Relaxed point defects in TiAl2 (Cmmm)

Each is one defect in a periodic cell, named by the atoms that it adds and removes. Nearby atoms may have rearranged, and its site needn't be the most stable one. Unless it was free, the lattice is the bulk crystal's, which may come from another functional.

One interstitial H atom (Al24HTi12), relaxed in r2SCAN with the lattice free:
37
Lattice="-0.0001 0 7.964 -6.0585 5.8791 -3.982 -12.1171 0 -7.9639" pbc="T T T"
Ti -14.02 1.944 -7.967
Al -12.19 3.915 -7.969
Al -10.022 0.003 -5.982
Al -12.121 1.959 -5.977
Al -14.219 3.915 -5.971
Al -12.121 5.872 -5.977
Al -10.032 3.915 -5.906
Al -12.103 0.001 -3.986
Ti -7.962 0.008 -3.985
Ti -14.01 1.944 -3.986
Ti -10.224 1.958 -3.987
Al -12.137 3.915 -3.984
Ti -7.941 3.915 -3.988
Al -18.171 5.878 -3.985
Ti -10.224 5.873 -3.987
Al -10.03 3.915 -2.058
Al -10.022 0.004 -1.989
Al -3.963 1.949 -2.001
Al -12.12 1.959 -1.994
Al -8.14 1.959 -1.997
Al -14.218 3.915 -2
Al -6.04 3.915 -1.999
Al -12.12 5.872 -1.994
Al -8.14 5.872 -1.997
Ti -7.951 0.008 -0.004
Ti -10.229 1.997 -0.003
Al -6.044 1.951 -0.004
Ti -7.904 3.915 -0.003
Ti -4.162 3.915 -0.003
Ti -10.229 5.834 -0.003
H -9.748 3.915 0.052
Al -3.963 1.948 1.993
Al -8.138 1.956 1.991
Al -6.04 3.915 1.991
Al -8.138 5.875 1.991
Al -6.054 1.953 3.979
Ti -4.162 3.915 3.978
